Relaxed crystal structures

ScInTe2 (R-3m), relaxed in HSE06:
{"group": "R-3m", "cell": {"a": 4.222, "c": 24.084}, "sites": [["Sc", "3a", 0, 0, 0], ["In", "3b", 0, 0, 0.5], ["Te", "6c", 0, 0, 0.2646]]}

Sc7Au2Te2 (Imm2), relaxed in HSE06:
{"group": "Imm2", "cell": {"a": 3.858, "b": 14.403, "c": 9.129}, "sites": [["Sc", "2a", 0, 0, 0], ["Sc", "4d", 0, 0.1271, 0.4092], ["Sc", "4d", 0, 0.3171, 0.6226], ["Sc", "4d", 0, 0.3589, 0.2637], ["Au", "4d", 0, 0.2367, 0.9286], ["Te", "2a", 0, 0, 0.6597], ["Te", "2b", 0, 0.5, 0.7599]]}

Sc2GaTe (Cmcm), relaxed in HSE06:
{"group": "Cmcm", "cell": {"a": 4.088, "b": 22.273, "c": 3.949}, "sites": [["Sc", "4c", 0, 0.0605, 0.25], ["Sc", "4c", 0, 0.3379, 0.25], ["Ga", "4c", 0, 0.4614, 0.25], ["Te", "4c", 0, 0.1933, 0.25]]}
